Relaxed crystal structures

Ir6Ge (I4/mmm), relaxed in r2SCAN:
{"group": "I4/mmm", "cell": {"a": 2.723, "c": 28.629}, "sites": [["Ir", "4e", 0, 0, 0.084], ["Ir", "4e", 0, 0, 0.2162], ["Ir", "4e", 0, 0, 0.3508], ["Ge", "2a", 0, 0, 0]]}

Ir6Ge (R-3), relaxed in r2SCAN:
{"group": "R-3", "cell": {"a": 7.161, "c": 6.759}, "sites": [["Ge", "3a", 0, 0, 0], ["Ir", "18f", 0.4253, 0.1419, -0.0074]]}

Ir6Ge (P4/mmm), relaxed in r2SCAN:
{"group": "P4/mmm", "cell": {"a": 3.893, "c": 6.918}, "sites": [["Ge", "1a", 0, 0, 0], ["Ir", "4i", 0, 0.5, 0.2293], ["Ir", "1b", 0, 0, 0.5], ["Ir", "1d", 0.5, 0.5, 0.5]]}

Ir6Ge (P63/mmc), relaxed in r2SCAN:
{"group": "P6_3/mmc", "cell": {"a": 2.767, "c": 30.111}, "sites": [["Ir", "4f", "1/3", "2/3", 0.0365], ["Ir", "4e", 0, 0, 0.1088], ["Ir", "4f", "2/3", "1/3", 0.1845], ["Ge", "2c", "1/3", "2/3", 0.25]]}

Ir6Ge (P21/m), relaxed in r2SCAN:
{"group": "P2_1/m", "cell": {"a": 5.45, "b": 3.82, "c": 49.529, "beta": 91.69}, "sites": [["Ge", "2e", 0.309, 0.75, 0.0113], ["Ge", "2e", 0.817, 0.75, 0.0499], ["Ge", "2e", 0.2132, 0.25, 0.0729], ["Ge", "2e", 0.7351, 0.25, 0.1128], ["Ge", "2e", 0.3374, 0.75, 0.1329], ["Ir", "2e", 0.0064, 0.25, 0.0261], ["Ir", "2e", 0.5081, 0.25, 0.0357], ["Ir", "2e", 0.5225, 0.75, 0.0871], ["Ir", "2e", 0.0206, 0.75, 0.0979], ["Ir", "2e", 0.0269, 0.25, 0.1546], ["Ir", "2e", 0.5317, 0.25, 0.1574], ["Ir", "2e", 0.2862, 0.75, 0.1844], ["Ir", "2e", 0.7938, 0.75, 0.1839], ["Ir", "2e", 0.0474, 0.25, 0.211], ["Ir", "2e", 0.549, 0.25, 0.2114], ["Ir", "2e", 0.3053, 0.75, 0.2392], ["Ir", "2e", 0.8047, 0.75, 0.2389], ["Ir", "2e", 0.0624, 0.25, 0.2663], ["Ir", "2e", 0.5622, 0.25, 0.2665], ["Ir", "2e", 0.3197, 0.75, 0.2936], ["Ir", "2e", 0.8198, 0.75, 0.2935], ["Ir", "2e", 0.0769, 0.25, 0.3212], ["Ir", "2e", 0.577, 0.25, 0.3213], ["Ir", "2e", 0.3344, 0.75, 0.3487], ["Ir", "2e", 0.8344, 0.75, 0.3487], ["Ir", "2e", 0.0918, 0.25, 0.3762], ["Ir", "2e", 0.5918, 0.25, 0.3762], ["Ir", "2e", 0.3492, 0.75, 0.4038], ["Ir", "2e", 0.849, 0.75, 0.4038], ["Ir", "2e", 0.1065, 0.25, 0.4313], ["Ir", "2e", 0.6064, 0.25, 0.4313], ["Ir", "2e", 0.3639, 0.75, 0.4588], ["Ir", "2e", 0.864, 0.75, 0.4588], ["Ir", "2e", 0.1213, 0.25, 0.4862], ["Ir", "2e", 0.6214, 0.25, 0.4862]]}

Ir6Ge (C2/m), relaxed in r2SCAN:
{"group": "C2/m", "cell": {"a": 98.647, "b": 3.831, "c": 5.448, "beta": 88.98}, "sites": [["Ge", "4i", 0.2444, 0.5, 0.3119], ["Ge", "4i", 0.2252, 0.5, 0.8132], ["Ge", "4i", 0.2133, 0, 0.2091], ["Ge", "4i", 0.1949, 0, 0.7208], ["Ge", "4i", 0.1786, 0.5, 0.229], ["Ir", "4i", 0.2369, 0, 1.002], ["Ir", "4i", 0.2319, 0, 0.5025], ["Ir", "4i", 0.2067, 0.5, 0.5186], ["Ir", "4i", 0.2007, 0.5, 1.0198], ["Ir", "4i", 0.1791, 0.5, 0.6945], ["Ir", "4i", 0.1651, 0, -0.0564], ["Ir", "4i", 0.1654, 0, 0.4463], ["Ir", "4i", 0.1516, 0.5, 0.2008], ["Ir", "4i", 0.1519, 0.5, 0.7029], ["Ir", "4i", 0.1379, 0, -0.0446], ["Ir", "4i", 0.1379, 0, 0.4577], ["Ir", "4i", 0.124, 0.5, 0.2098], ["Ir", "4i", 0.124, 0.5, 0.71], ["Ir", "4i", 0.1104, 0, -0.0361], ["Ir", "4i", 0.1104, 0, 0.465], ["Ir", "4i", 0.0966, 0.5, 0.2191], ["Ir", "4i", 0.0965, 0.5, 0.7193], ["Ir", "4i", 0.0827, 0, -0.0267], ["Ir", "4i", 0.0828, 0, 0.4732], ["Ir", "4i", 0.069, 0.5, 0.2278], ["Ir", "4i", 0.069, 0.5, 0.7277], ["Ir", "4i", 0.0552, 0, -0.0176], ["Ir", "4i", 0.0552, 0, 0.4824], ["Ir", "4i", 0.0414, 0.5, 0.2366], ["Ir", "4i", 0.0414, 0.5, 0.7366], ["Ir", "4i", 0.0276, 0, -0.0092], ["Ir", "4i", 0.0276, 0, 0.4912], ["Ir", "4i", 0.0138, 0.5, 0.2456], ["Ir", "4i", 0.0138, 0.5, 0.7457], ["Ir", "2a", 0, 0, 0], ["Ir", "2c", 0, 0, 0.5]]}

Ir6Ge (Pmc21), relaxed in r2SCAN:
{"group": "Pmc2_1", "cell": {"a": 3.825, "b": 49.646, "c": 5.449}, "sites": [["Ge", "2a", 0, 0.0192, 0.6904], ["Ge", "2b", 0.5, 0.0417, 0.307], ["Ge", "2b", 0.5, 0.0806, 0.7976], ["Ge", "2a", 0, 0.1028, 0.194], ["Ge", "2a", 0, 0.1405, 0.7103], ["Ir", "2b", 0.5, 0.0051, -0.0015], ["Ir", "2a", 0, 0.0563, -0.0046], ["Ir", "2a", 0, 0.0667, 0.4955], ["Ir", "2b", 0.5, 0.1204, 0.4938], ["Ir", "2b", 0.5, 0.1268, 0.0053], ["Ir", "2b", 0.5, 0.1719, 0.244], ["Ir", "2b", 0.5, 0.172, 0.7381], ["Ir", "2a", 0, 0.1987, 0.485], ["Ir", "2a", 0, 0.1986, 0.9972], ["Ir", "2b", 0.5, 0.226, 0.2408], ["Ir", "2b", 0.5, 0.2253, 0.7418], ["Ir", "2a", 0, 0.2536, 0.4918], ["Ir", "2a", 0, 0.2537, 0.9917], ["Ir", "2b", 0.5, 0.2809, 0.2414], ["Ir", "2b", 0.5, 0.2806, 0.7414], ["Ir", "2a", 0, 0.3079, 0.4913], ["Ir", "2a", 0, 0.3079, 0.9913], ["Ir", "2b", 0.5, 0.3357, 0.2416], ["Ir", "2b", 0.5, 0.3357, 0.7411], ["Ir", "2a", 0, 0.3629, 0.4913], ["Ir", "2a", 0, 0.3629, 0.9914], ["Ir", "2b", 0.5, 0.3903, 0.2412], ["Ir", "2b", 0.5, 0.3903, 0.7413], ["Ir", "2a", 0, 0.4178, 0.4912], ["Ir", "2a", 0, 0.4178, 0.9913], ["Ir", "2b", 0.5, 0.4451, 0.2413], ["Ir", "2b", 0.5, 0.4451, 0.7413], ["Ir", "2a", 0, 0.4726, 0.4912], ["Ir", "2a", 0, 0.4726, 0.9912], ["Ir", "2b", 0.5, 0.5, 0.2413]]}

Ir6Ge (C2/m), relaxed in r2SCAN:
{"group": "C2/m", "cell": {"a": 13.825, "b": 3.847, "c": 15.836, "beta": 99.45}, "sites": [["Ir", "4i", 0.0021, 0, 0.416], ["Ir", "4i", 0.0087, 0, 0.2464], ["Ir", "4i", 0.1897, 0, 0.7903], ["Ir", "4i", 0.1963, 0, 0.6202], ["Ir", "4i", 0.2013, 0, 0.4505], ["Ir", "4i", 0.2093, 0, 0.2782], ["Ir", "4i", 0.2095, 0, 0.1066], ["Ir", "4i", 0.3853, 0, 0.8207], ["Ir", "4i", 0.3951, 0, 0.653], ["Ir", "4i", 0.4007, 0, 0.4842], ["Ir", "4i", 0.4066, 0, 0.3114], ["Ir", "4i", 0.4157, 0, 0.1388], ["Ge", "4i", 0.0115, 0, 0.0818], ["Ge", "4i", 0.3228, 0, 0.9941]]}
